Relaxed surfaces of Au3AsS3 (R3c)

Miller indices refer to the conventional cell with roughly a = 10.5 Å, c = 9.1 Å. A slab's termination, or an adsorbate's site, needn't be the most stable one. Unless it was free, the lattice is the bulk crystal's, which may come from another functional.

A (0001) slab (8 As, 24 Au and 24 S atoms), relaxed in r2SCAN+rVV10 with the first 21 atoms held:
56
Lattice="10.7413 0 0 5.3706 9.3022 0 0 0 25.9178" pbc="T T F"
As 10.741 6.201 11.325
S 10.846 1.969 11.6
S 7.024 8.227 11.6
S 14.354 8.408 11.6
Au 4.594 0.435 11.66
Au 8.067 3.761 11.66
Au 3.45 5.106 11.66
As 0 0 12.821
S 3.717 2.026 13.097
S 7.128 2.207 13.097
S 5.266 5.07 13.097
Au 11.517 3.536 13.157
Au 8.044 6.862 13.157
Au 12.662 8.207 13.157
As 5.371 3.101 14.318
S 12.394 5.126 14.593
S 8.984 5.307 14.593
S 10.846 8.171 14.593
Au 2.697 0.661 14.653
Au 8.821 2.005 14.653
Au 4.594 6.636 14.653
S 10.59 2.06 6.774
S 14.403 8.141 6.774
S 7.23 8.403 6.774
Au 7.571 0.449 7.56
Au 1.974 2.521 7.56
Au 6.567 6.332 7.56
As 0 0 7.898
Au 10.048 3.482 8.566
Au 13.443 6.961 8.566
Au 8.733 8.162 8.566
S 3.832 1.857 8.752
S 7.217 2.39 8.752
S 5.063 5.055 8.752
As 5.371 3.101 9.892
S 9.174 5.037 10.072
S 12.534 5.426 10.072
S 10.516 8.142 10.072
Au 8.091 0.859 10.339
Au 2.069 1.866 10.339
Au 5.952 6.578 10.339
As 10.741 6.201 15.776
Au 5.755 0.326 16.375
S 10.416 2.053 16.369
Au 2.775 4.156 16.375
Au 7.582 4.821 16.375
S 14.496 7.994 16.369
S 7.311 8.557 16.369
As 0 0 17.379
Au 2.923 1.069 17.478
Au 8.355 1.997 17.478
Au 4.835 6.237 17.478
S 6.376 1.275 18.398
S 3.287 3.143 18.398
S 6.449 4.885 18.398
As 5.371 3.101 19.312

A (21-31) slab (8 As, 24 Au and 24 S atoms), relaxed in r2SCAN+rVV10 with the first 23 atoms held:
56
Lattice="6.8861 0 0 2.412 13.2663 0 0 0 26.5708" pbc="T T F"
Au 3.778 9.024 10.824
S 4.331 6.787 10.949
As 3.878 2.999 11.08
Au 0.322 1.555 11.29
Au 2.274 5.881 11.507
Au 6.941 12.502 11.514
S 7.072 4.95 11.83
S 2.379 1.751 12.336
S 6.445 10.455 12.459
As 5.83 6.696 12.717
Au 3.498 11.883 12.913
S 2.138 8.563 13.658
S 4.494 5.334 14.036
Au 1.827 3.162 14.077
Au 5.27 3.153 14.098
S 5.822 0.915 14.223
As 7.782 10.393 14.354
Au 4.225 8.95 14.564
Au 3.765 0.01 14.781
Au 1.546 6.63 14.788
S 4.09 12.345 15.104
S 6.283 9.146 15.61
S 1.051 4.583 15.733
S 6.852 3.984 7.223
S 3.49 7.199 7.333
Au 7.117 1.688 7.53
S 2.925 12.667 7.61
Au 5.675 7.618 7.941
Au 4.76 3.355 7.957
Au 7.754 11.802 8.234
As 2.565 8.926 8.418
Au 2.835 5.248 8.464
S 5.676 10.851 8.478
S 2.748 2.938 9.092
S 7.68 7.653 9.064
As 4.467 12.509 9.348
Au 6.908 4.584 9.52
S 5.134 1.154 10.403
Au 7.053 9.024 10.791
S 3.039 11.248 10.756
As 0.516 0.92 15.875
Au 5.015 6.161 16.153
S 3.734 2.861 17.129
S 2.813 8.697 17.416
Au 5.866 10.569 17.462
Au 2.126 10.901 17.507
S 8.565 13.149 17.541
As 2.375 4.632 17.64
Au 3.276 0.724 18.014
Au 5.699 3.549 18.096
Au 7.773 7.617 18.077
S 5.573 6.898 18.303
Au 0.622 1.466 18.697
As 4.575 8.896 18.848
S 0.893 3.774 19.176
S 5.381 12.027 19.164
